Relaxed surfaces of TmSiAg (P-62m)

Miller indices refer to the conventional cell with roughly a = 7.0 Å, c = 4.1 Å. A slab's termination, or an adsorbate's site, needn't be the most stable one. Unless it was free, the lattice is the bulk crystal's, which may come from another functional.

A (0001) slab (9 Ag, 9 Si and 9 Tm atoms), relaxed in r2SCAN with the first 9 atoms held:
27
Lattice="6.946 0 0 -3.473 6.0154 0 0 0 25.6365" pbc="T T F"
Ag 1.747 0 11.785
Ag -0.873 1.513 11.785
Si 3.473 2.005 11.785
Si 0 4.01 11.785
Ag 2.6 4.503 11.785
Si 0 0 13.852
Tm 4.038 0 13.852
Tm 1.454 2.519 13.852
Tm -2.019 3.497 13.852
Si 3.473 2.005 7.698
Si 0 4.01 7.698
Ag 1.793 0 7.781
Ag -0.896 1.553 7.781
Ag 2.577 4.463 7.781
Si 0 0 9.683
Tm 4.054 0 9.692
Tm 1.446 2.505 9.692
Tm -2.027 3.511 9.692
Ag 1.733 0 15.938
Ag -0.866 1.5 15.938
Si 3.473 2.005 15.939
Si 0 4.01 15.939
Ag 2.607 4.515 15.938
Tm 4.067 0 17.937
Tm 1.44 2.494 17.937
Tm -2.033 3.522 17.937
Si 0 0 18.121

A (11-21) slab (12 Ag, 12 Si and 12 Tm atoms), relaxed in r2SCAN with the first 18 atoms held:
36
Lattice="8.0835 0 0 -0.8695 8.0366 0 0 0 24.6076" pbc="T T F"
Ag 0.307 0.342 10.317
Si 2.115 2.356 10.309
Tm 5.479 6.104 10.742
Ag 4.673 2.942 10.97
Ag 2.422 4.962 10.97
Tm 7.699 3.342 11.423
Tm 2.495 8.014 11.423
Si 6.157 0.855 11.639
Si 0.188 6.213 11.639
Ag 2.422 2.698 12.976
Si 4.23 4.712 12.969
Tm 0.38 0.423 13.401
Ag 6.788 5.298 13.63
Ag 4.537 7.318 13.63
Tm 5.479 2.334 14.082
Tm 1.731 5.698 14.082
Si 3.172 0.532 14.298
Si 0.188 3.211 14.298
Si 7.199 8.02 7.715
Ag 5.505 6.133 7.848
Tm 3.406 3.794 8.228
Ag 2.473 0.543 8.385
Ag 0.273 2.517 8.385
Tm 5.62 0.975 8.751
Si 6.161 3.819 8.843
Tm 0.365 5.692 8.751
Si 3.134 6.536 8.843
Si 6.313 7.033 15.664
Ag 4.486 4.998 15.84
Tm 2.514 2.801 16.111
Ag 7.447 1.513 16.179
Ag 0.703 7.567 16.179
Tm 7.487 4.62 16.688
Tm 3.788 7.941 16.688
Si 5.258 2.683 16.964
Si 2.102 5.516 16.964

A (20-21) slab (30 Ag, 30 Si and 30 Tm atoms), relaxed in r2SCAN with the first 28 atoms held:
90
Lattice="10.7994 0 0 -4.4676 13.1541 0 0 0 27.4612" pbc="T T F"
Tm 8.202 1.25 11.694
Si -0.651 3.447 11.704
Tm 5.969 7.827 11.694
Si -2.885 10.024 11.704
Ag 3.077 6.536 12.514
Ag 0.843 13.113 12.514
Tm -0.003 5.799 13.335
Si 7.915 6.356 13.325
Tm -2.237 12.376 13.335
Si 5.681 12.933 13.325
Ag 3.626 2.154 13.738
Si 6.332 2.151 13.731
Ag 8.476 3.801 13.724
Tm 5.397 4.904 13.731
Ag 1.392 8.731 13.738
Si 4.098 8.728 13.731
Ag 6.243 10.378 13.724
Tm 3.163 11.481 13.731
Tm 0.569 2.325 14.126
Si 2.515 4.522 14.136
Tm -1.665 8.902 14.126
Si 0.281 11.099 14.136
Ag 8.476 1.034 14.947
Ag 6.243 7.611 14.947
Tm 5.397 0.297 15.767
Si 2.515 0.854 15.757
Tm 3.163 6.874 15.767
Si 0.281 7.431 15.757
Ag 7.544 4.521 8.059
Si 1.714 4.237 8.422
Si -0.517 10.816 8.413
Tm 4.472 3.695 8.618
Tm 2.257 10.274 8.627
Si 8.506 6.713 8.842
Tm -3.158 9.424 8.849
Si 10.785 0.014 8.888
Tm -0.826 2.719 8.86
Ag -0.194 8.332 8.939
Ag 8.247 0.038 9.008
Ag 2.056 1.731 8.968
Ag 5.925 6.656 8.986
Si 6.962 2.274 9.085
Si 4.721 8.916 9.175
Tm 5.063 0.093 9.28
Tm 2.828 6.691 9.294
Ag -0.119 5.489 9.937
Ag -2.333 12.065 9.967
Tm 5.42 11.284 10.832
Tm 7.667 4.718 10.921
Si 4.751 5.283 10.921
Si 2.521 11.862 10.916
Si 0.951 7.614 11.249
Si 3.208 1.042 11.251
Ag 0.449 1.061 11.342
Ag 5.351 2.718 11.303
Tm 2.217 3.822 11.295
Ag -1.786 7.634 11.329
Ag 3.104 9.284 11.325
Tm -0.011 10.398 11.294
Ag 0.867 4.867 16.134
Ag 4.541 9.774 16.133
Ag -1.375 11.447 16.116
Ag 6.77 3.198 16.162
Si 9.498 3.177 16.227
Tm 8.574 5.981 16.168
Si 7.259 9.758 16.195
Tm 6.342 12.557 16.166
Tm 3.709 3.374 16.542
Si 5.678 5.597 16.538
Si 3.44 12.175 16.547
Tm 1.492 9.95 16.627
Ag 0.846 2.145 17.526
Ag -1.397 8.719 17.491
Tm 8.596 1.29 18.185
Tm 6.339 7.888 18.164
Si 3.484 8.496 18.284
Si 5.761 1.867 18.379
Ag -0.817 4.465 18.523
Ag 3.911 5.971 18.475
Ag -3.06 10.989 18.492
Ag 1.632 12.465 18.452
Tm 3.096 0.383 18.602
Si 1.829 4.442 18.624
Tm 0.863 7.124 18.613
Si -0.366 10.902 18.569
Tm 6.862 4.519 18.847
Tm 4.619 11.066 18.831
Si 0.157 0.02 19.047
Si -2.08 6.64 19.04
Ag 3.929 3.292 19.403

A (10-11) slab (12 Ag, 12 Si and 12 Tm atoms), relaxed in r2SCAN with the first 14 atoms held:
36
Lattice="6.946 0 0 3.473 7.2993 0 0 0 28.6523" pbc="T T F"
Ag 9.546 7.224 11.914
Si 6.946 6.818 12.193
Tm 4.038 2.342 12.761
Si 6.946 2.342 12.761
Si 3.473 5.165 13.329
Ag 6.073 4.759 13.608
Tm 1.454 0.266 14.188
Ag 1.747 3.513 14.465
Tm 8.4 6.76 14.742
Ag 6.073 2.266 15.321
Si 3.473 1.861 15.601
Tm 4.038 4.684 16.168
Si 6.946 4.684 16.168
Si 6.946 0.208 16.736
Ag 5.229 6.23 7.954
Tm 1.387 2.231 8.114
Si 6.977 4.578 8.709
Ag 2.585 5.053 8.744
Si 6.935 0.104 9.28
Tm 4.072 0.066 9.408
Si 3.466 2.834 9.865
Ag 6.02 2.497 10.104
Tm 4.937 5.25 10.785
Ag 1.722 1.182 11.088
Tm 8.37 4.411 11.362
Ag 6.087 7.09 17.033
Tm 1.427 2.62 17.559
Ag 8.688 5.852 17.85
Tm 4.934 1.743 18.222
Ag 6.005 4.548 18.777
Si 3.473 4.196 19.068
Tm 4.073 6.979 19.507
Si 6.99 6.953 19.654
Si 6.936 2.398 20.149
Ag 2.567 1.947 20.158
Tm 8.246 4.702 20.737

A (10-10) slab (9 Ag, 9 Si and 9 Tm atoms), relaxed in r2SCAN with the first 13 atoms held:
27
Lattice="4.1346 0 0 0 6.946 0 0 0 31.8338" pbc="T T F"
Ag 2.067 4.346 12.153
Ag 2.067 1.726 13.665
Si 0 3.473 13.665
Tm 0 6.381 13.665
Ag 2.067 4.346 15.178
Si 2.067 0 15.671
Tm 0 2.019 16.184
Tm 0 5.492 17.162
Si 2.067 3.473 17.676
Ag 2.067 0.873 18.168
Si 0 0 19.681
Tm 0 2.908 19.681
Ag 2.067 5.2 19.681
Si 0 0.111 7.627
Tm 0 2.898 7.741
Ag 2.067 5.365 7.828
Ag 2.067 0.892 9.18
Si 2.067 3.434 9.611
Tm 0 5.531 10.142
Tm 0 2.008 11.164
Si 2.067 0.002 11.673
Ag 2.067 0.885 21.158
Si 2.067 3.424 21.679
Tm 0 5.571 22.225
Tm 0 1.966 23.253
Si 2.067 0.084 23.693
Ag 2.067 4.478 24.04

A (20-21) slab (15 Ag, 15 Si and 15 Tm atoms), relaxed in r2SCAN with the first 16 atoms held:
45
Lattice="6.946 0 0 3.473 10.2257 0 0 0 26.6505" pbc="T T F"
Ag 1.747 1.672 11.704
Si 3.473 6.195 12.514
Tm 4.927 8.744 12.524
Ag 6.073 0.782 12.927
Tm 4.038 3.344 12.92
Si 6.946 3.344 12.92
Ag 6.073 5.905 12.913
Si 3.473 0.492 13.325
Tm 8.4 8.169 13.315
Ag 1.747 5.015 14.136
Si 3.473 9.538 14.947
Tm 1.454 1.862 14.957
Ag 6.073 9.249 15.345
Ag 6.073 4.126 15.359
Tm 4.038 6.687 15.352
Si 6.946 6.687 15.352
Si 6.95 9.904 7.61
Tm 4.884 2.127 7.82
Tm 7.492 6.949 8.034
Si 3.386 6.878 8.085
Ag 9.407 9.384 8.149
Ag 2.576 4.481 8.215
Si 6.971 4.014 8.367
Tm 1.519 1.519 8.481
Ag 5.181 8.554 9.122
Tm 4.944 5.437 10.001
Si 3.469 2.876 10.117
Si 0.046 0.022 10.439
Tm 4.037 0 10.477
Ag 6.091 2.592 10.514
Ag 9.547 7.664 10.533
Tm 8.381 4.858 10.894
Si 6.933 7.394 10.879
Tm 4.935 1.263 15.728
Si 3.451 3.836 15.74
Ag 8.645 8.362 16.677
Tm 8.451 5.238 17.352
Si 7.009 2.724 17.555
Ag 2.558 2.273 17.678
Ag 5.955 7.507 17.706
Tm 4.029 9.94 17.789
Si 6.851 10.028 17.825
Tm 4.855 4.613 18.053
Si 3.468 7.061 18.233
Ag 5.089 1.465 18.61

A (21-31) slab (18 Ag, 18 Si and 18 Tm atoms), relaxed in r2SCAN with the first 22 atoms held:
54
Lattice="8.0835 0 0 1.2453 10.7274 0 0 0 26.9353" pbc="T T F"
Tm 2.495 8.699 11.316
Si 5.287 9.603 11.308
Si 2.115 2.942 11.64
Ag 2.422 5.631 11.635
Si 8.271 7.008 11.972
Ag 0.307 0.993 12.147
Ag 4.673 3.673 12.135
Tm 7.699 4.173 12.474
Tm 7.594 9.621 13.122
Tm 3.364 0.914 13.309
Si 6.157 1.817 13.301
Si 4.23 5.883 13.633
Ag 4.537 8.572 13.627
Si 2.303 9.949 13.965
Ag 2.422 3.934 14.139
Ag 6.788 6.615 14.128
Tm 1.731 7.115 14.467
Tm 0.38 1.836 15.115
Tm 5.479 3.855 15.301
Si 8.271 4.759 15.293
Ag 5.406 0.786 15.619
Si 6.344 8.825 15.625
Si 7.134 7.827 7.768
Ag 7.366 10.4 7.88
Si 4.046 1.178 8.029
Ag 5.492 6.022 8.327
Ag 1.514 8.421 8.358
Tm 4.627 9.127 8.469
Tm 3.493 3.684 9.132
Si 3.149 6.611 9.194
Tm 8.442 5.807 9.331
Si 1.331 10.715 9.527
Ag 8.346 2.649 9.791
Si 6.198 4.073 9.925
Ag 2.557 0.783 10.138
Ag 7.474 8.752 10.267
Tm 5.639 1.235 10.41
Tm 5.462 6.689 11.127
Si 3.186 2.161 15.966
Ag 4.506 6.82 16.122
Ag 8.874 9.568 16.098
Tm 3.847 10.012 16.417
Tm 2.514 4.751 17.092
Tm 7.536 6.773 17.282
Si 2.23 7.649 17.344
Ag 7.464 3.653 17.565
Si 7.167 1.094 17.654
Ag 1.591 1.688 18.026
Si 5.269 5.038 18.1
Ag 6.661 9.733 18.259
Tm 4.647 2.149 18.428
Tm 4.628 7.787 18.93
Tm 1.557 9.736 19.111
Si 4.25 10.576 19.283

A (30-31) slab (36 Ag, 36 Si and 36 Tm atoms), relaxed in r2SCAN:
108
Lattice="6.946 0 0 0 27.571 0 0 0 26.1251" pbc="T T F"
Tm 4.006 27.416 7.741
Si 6.776 27.518 7.678
Ag 2.522 11.222 8.201
Tm 4.921 8.98 8.265
Tm 1.397 22.872 8.303
Ag 6.091 25.141 8.292
Si 6.928 10.922 8.424
Si 3.485 6.564 8.494
Si 0.043 20.412 8.533
Si 3.528 24.747 8.542
Ag 1.551 1.674 8.672
Ag 5.101 15.759 8.888
Tm 1.512 8.504 9.031
Ag 5.972 6.171 9.1
Ag 2.513 20.045 9.135
Tm 5.007 22.334 9.091
Tm 4.009 3.803 9.395
Si 3.396 17.54 9.412
Tm 0.584 17.629 9.415
Si 6.885 3.692 9.471
Tm 5.026 12.663 9.768
Tm 1.449 26.447 9.827
Ag 5.995 1.219 9.892
Ag 2.581 15.093 9.917
Si 0.073 14.792 10.215
Si 3.491 1.009 10.298
Ag 1.714 5.569 10.254
Ag 5.2 19.375 10.259
Si 3.52 10.179 10.389
Si 0.001 23.961 10.474
Tm 1.455 12.274 10.696
Ag 6.113 9.97 10.825
Tm 4.923 26.065 10.849
Ag 2.637 23.77 10.902
Si 0.042 7.442 11.235
Tm 4.057 7.432 11.268
Tm 0.594 21.239 11.33
Si 3.534 21.249 11.292
Tm 1.443 2.651 11.674
Tm 4.95 16.448 11.691
Ag 6.11 4.923 11.777
Ag 2.655 18.712 11.772
Si 3.485 4.705 12.117
Si 3.514 13.87 12.051
Si 0.023 18.512 12.132
Si 0.024 0.119 12.157
Ag 1.775 9.283 12.18
Ag 5.248 23.067 12.271
Ag 6.097 13.679 12.496
Tm 4.952 2.221 12.589
Tm 1.472 15.996 12.555
Ag 2.612 27.461 12.582
Tm 4.08 11.148 13.029
Si 0.051 11.169 12.995
Si 3.524 24.938 13.13
Tm 0.607 24.959 13.096
Tm 1.479 6.314 13.536
Ag 6.085 8.646 13.543
Tm 4.945 20.111 13.57
Ag 2.624 22.428 13.629
Ag 1.775 13.039 13.854
Ag 5.248 26.824 13.945
Si 0.012 3.831 14.008
Si 3.497 8.417 13.968
Si 3.496 17.595 13.993
Si 0.041 22.237 14.074
Ag 2.637 3.613 14.348
Ag 6.128 17.395 14.353
Tm 1.477 19.659 14.434
Tm 4.916 5.885 14.451
Si 0.061 14.858 14.833
Tm 4.067 14.868 14.795
Tm 0.584 1.104 14.857
Si 3.515 1.094 14.89
Ag 6.11 12.337 15.223
Tm 1.45 10.042 15.276
Ag 2.64 26.136 15.3
Tm 4.928 23.832 15.429
Si 3.474 12.146 15.651
Si 0.047 25.927 15.736
Si 0.018 7.527 15.827
Ag 5.187 2.966 15.871
Ag 1.727 16.732 15.866
Si 3.546 21.315 15.91
Ag 2.522 7.317 16.233
Ag 6.054 21.014 16.208
Tm 4.922 9.66 16.298
Tm 1.553 23.444 16.357
Tm 0.536 4.733 16.73
Si 3.412 4.844 16.654
Tm 4.057 18.478 16.71
Si 6.869 18.567 16.713
Ag 2.499 2.365 17.025
Tm 1.534 13.772 17.034
Ag 5.986 16.062 16.99
Tm 4.985 0.031 17.094
Ag 1.628 20.348 17.237
Ag 5.024 6.862 17.453
Si 0.012 1.972 17.631
Si 0.055 11.359 17.583
Si 3.516 15.694 17.592
Si 3.455 25.185 17.701
Ag 2.618 10.966 17.833
Tm 4.87 13.235 17.822
Ag 5.995 24.885 17.924
Tm 1.448 27.126 17.86
Si 3.303 8.589 18.447
Tm 0.533 8.691 18.384

A (31-40) slab (21 Ag, 21 Si and 21 Tm atoms), relaxed in r2SCAN with the first 22 atoms held:
63
Lattice="4.1346 0 0 0 25.0443 0 0 0 26.5649" pbc="T T F"
Si 0 0 11.543
Ag 2.067 18.786 11.553
Ag 2.067 7.954 11.953
Tm 0 16.285 11.97
Si 2.067 10.596 12.099
Tm 0 12.679 12.086
Tm 0 2.823 12.241
Si 2.067 21.191 12.655
Ag 2.067 5.047 12.792
Ag 2.067 0.484 13.221
Si 0 6.743 13.211
Ag 2.067 14.696 13.621
Tm 0 23.028 13.638
Si 2.067 17.338 13.767
Tm 0 19.421 13.754
Tm 0 9.566 13.91
Si 2.067 2.89 14.324
Ag 2.067 11.79 14.46
Ag 2.067 7.227 14.889
Si 0 13.485 14.88
Tm 0 4.726 15.307
Ag 2.067 21.439 15.29
Si 2.067 0.969 7.76
Ag 2.067 10.034 8.073
Si 0 11.76 8.269
Ag 2.067 5.318 8.367
Tm 0 2.696 8.57
Tm 0 24.191 8.641
Ag 2.067 19.607 8.801
Si 2.067 22.196 8.772
Tm 0 14.423 9.009
Si 2.067 7.717 9.273
Ag 2.067 16.674 9.627
Si 0 18.216 9.7
Ag 2.067 12.136 9.922
Tm 0 9.545 10.189
Ag 2.067 1.169 10.338
Si 2.067 3.771 10.415
Tm 0 5.985 10.398
Tm 0 21.115 10.453
Si 2.067 14.448 10.978
Ag 2.067 23.339 11.149
Tm 0 1.117 15.435
Si 2.067 24.007 15.528
Tm 0 16.331 15.587
Si 2.067 9.626 15.993
Ag 2.067 18.564 16.073
Ag 2.067 14.056 16.54
Si 0 20.293 16.487
Ag 2.067 3.135 16.928
Tm 0 7.885 17.095
Tm 0 11.568 17.061
Si 2.067 5.761 17.254
Tm 0 23.044 17.343
Ag 2.067 0.394 17.686
Si 2.067 16.549 17.817
Ag 2.067 20.76 18.135
Si 0 1.921 18.241
Ag 2.067 10.062 18.531
Tm 0 18.44 18.537
Tm 0 14.591 18.749
Tm 0 4.584 18.76
Si 2.067 12.674 18.808

A (11-20) slab (9 Ag, 9 Si and 9 Tm atoms), relaxed in r2SCAN with the first 9 atoms held:
27
Lattice="4.1346 0 0 0 12.0309 0 0 0 24.8658" pbc="T T F"
Ag 2.067 1.513 11.123
Ag 2.067 10.518 11.123
Si 0 0 11.996
Si 2.067 4.01 11.996
Si 2.067 8.021 11.996
Tm 0 6.015 12.561
Tm 0 2.519 13.45
Tm 0 9.512 13.45
Ag 2.067 0 13.743
Ag 2.067 4.479 7.884
Ag 2.067 7.552 7.884
Si 0 6.015 8.404
Si 2.067 1.949 8.539
Si 2.067 10.082 8.539
Tm 0 0 8.968
Tm 0 3.468 9.871
Tm 0 8.563 9.871
Ag 2.067 6.015 10.346
Ag 2.067 4.509 14.56
Ag 2.067 7.522 14.56
Si 0 6.015 15.378
Si 2.067 2.082 15.696
Si 2.067 9.948 15.696
Tm 0 0 15.905
Tm 0 3.715 16.916
Tm 0 8.316 16.916
Ag 2.067 6.015 17.155

A (11-22) slab (18 Ag, 18 Si and 18 Tm atoms), relaxed in r2SCAN with the first 22 atoms held:
54
Lattice="8.0835 0 0 0 12.0309 0 0 0 26.4133" pbc="T T F"
Tm 4.614 0 11.203
Tm 3.85 3.497 11.658
Tm 3.85 8.534 11.658
Ag 7.64 0 11.807
Ag 6.907 4.503 12.244
Ag 6.907 7.528 12.244
Si 2.115 0 12.69
Si 6.157 2.005 12.69
Si 6.157 10.026 12.69
Tm 1.629 6.015 12.979
Tm 0.865 2.519 13.434
Tm 0.865 9.512 13.434
Ag 4.656 6.015 13.584
Ag 3.923 1.513 14.02
Ag 3.923 10.518 14.02
Si 3.172 4.01 14.467
Si 7.214 6.015 14.467
Si 3.172 8.021 14.467
Tm 6.729 0 14.756
Tm 5.964 3.497 15.21
Tm 5.964 8.534 15.21
Ag 1.671 0 15.36
Tm 2.641 0 7.975
Ag 5.686 0 8.487
Ag 4.876 4.507 8.887
Ag 4.876 7.524 8.887
Si 0.072 0 9.079
Si 4.162 2.061 9.071
Si 4.162 9.97 9.071
Tm 7.638 6.015 9.566
Tm 6.918 2.442 9.912
Tm 6.918 9.589 9.912
Ag 2.627 6.015 10.216
Ag 1.849 1.585 10.406
Ag 1.849 10.446 10.406
Si 1.056 4.015 10.86
Si 5.166 6.015 10.947
Si 1.056 8.016 10.86
Ag 0.914 4.504 15.756
Ag 0.914 7.527 15.756
Si 4.2 0 16.259
Si 0.21 1.972 16.311
Si 0.21 10.059 16.311
Tm 3.601 6.015 16.689
Tm 2.956 2.504 16.904
Tm 2.956 9.527 16.904
Ag 6.539 6.015 17.123
Ag 5.915 1.513 17.367
Ag 5.915 10.518 17.367
Si 5.106 3.936 18.022
Si 1.062 6.015 18.003
Si 5.106 8.095 18.022
Tm 7.771 3.655 18.499
Tm 7.771 8.376 18.499

A (30-31) slab (18 Ag, 18 Si and 18 Tm atoms), relaxed in r2SCAN with the first 22 atoms held:
54
Lattice="6.946 0 0 3.473 13.7855 0 0 0 25.6662" pbc="T T F"
Ag 6.073 9.961 10.8
Tm 8.4 12.26 10.796
Tm 4.038 7.44 11.258
Si 6.946 7.44 11.258
Tm 1.454 2.621 11.72
Ag 6.073 4.92 11.717
Si 6.946 0.11 12.16
Si 3.473 4.705 12.16
Ag 8.693 9.301 12.16
Tm 4.927 2.194 12.601
Ag 6.073 13.681 12.604
Tm 4.038 11.161 13.063
Si 6.946 11.161 13.063
Tm 8.4 6.341 13.524
Ag 6.073 8.641 13.521
Si 6.946 3.83 13.965
Si 3.473 8.426 13.965
Ag 8.693 13.021 13.965
Ag 2.6 3.615 14.408
Tm 4.927 5.915 14.405
Tm 0.565 1.095 14.867
Si 3.473 1.095 14.867
Tm 7.461 13.639 7.73
Si 10.231 13.743 7.688
Tm 4.841 9.052 8.233
Ag 9.546 11.344 8.242
Si 3.48 6.588 8.488
Si 6.977 10.954 8.481
Ag 1.543 1.679 8.685
Tm 8.446 8.518 9.037
Ag 5.954 6.197 9.09
Tm 3.997 3.813 9.424
Si 6.888 3.689 9.471
Tm 4.914 12.658 9.82
Ag 5.985 1.226 9.899
Si 3.483 1.004 10.297
Ag 1.703 5.578 10.272
Si 3.46 10.16 10.405
Ag 6.082 12.33 15.272
Tm 8.366 10.033 15.353
Si 3.491 12.117 15.713
Ag 5.164 2.975 15.878
Si 6.993 7.54 15.855
Ag 2.56 7.247 16.161
Tm 4.989 9.633 16.286
Tm 7.496 4.712 16.693
Si 3.367 4.811 16.711
Ag 2.477 2.316 17.043
Tm 4.945 0.005 17.07
Ag 5.08 6.58 17.208
Si 6.928 1.939 17.625
Si 6.891 11.365 17.657
Tm 4.882 13.298 17.85
Ag 9.424 11.037 17.866
